Relaxed surfaces of HfSi2 (Cmcm)

Miller indices refer to the conventional cell with roughly a = 3.7 Å, b = 44.9 Å, c = 3.7 Å. A slab's termination, or an adsorbate's site, needn't be the most stable one. Unless it was free, the lattice is the bulk crystal's, which may come from another functional.

A (010) slab (12 Hf and 24 Si atoms), relaxed in r2SCAN:
36
Lattice="3.6161 0 0 0 7.3653 0 0 0 36.4999" pbc="T T F"
Si 0.002 3.384 7.543
Si 0.002 5.817 7.543
Si 1.81 2.798 8.931
Si 1.81 6.403 8.932
Hf 0.002 0.919 9.916
Hf 0.002 4.6 10.071
Si 1.81 0.918 12.065
Si 0.002 2.742 12.076
Si 1.81 4.601 12.141
Si 0.002 6.459 12.075
Hf 1.81 2.752 14.226
Hf 1.81 6.449 14.225
Si 0.002 0.918 14.98
Si 0.002 4.601 14.986
Si 1.81 0.919 16.534
Si 1.81 4.601 16.536
Hf 0.002 2.76 17.206
Hf 0.002 6.443 17.206
Hf 1.81 0.919 19.257
Hf 1.81 4.602 19.256
Si 0.002 2.761 19.928
Si 0.002 6.444 19.926
Si 1.81 2.762 21.482
Si 1.81 6.444 21.476
Hf 0.002 0.927 22.236
Hf 0.002 4.596 22.237
Si 0.002 6.443 24.321
Si 1.81 0.937 24.386
Si 0.002 2.762 24.397
Si 1.81 4.586 24.387
Hf 1.81 6.445 26.391
Hf 1.81 2.761 26.546
Si 0.002 0.881 27.531
Si 0.002 4.641 27.53
Si 1.81 0.295 28.919
Si 1.81 5.227 28.919
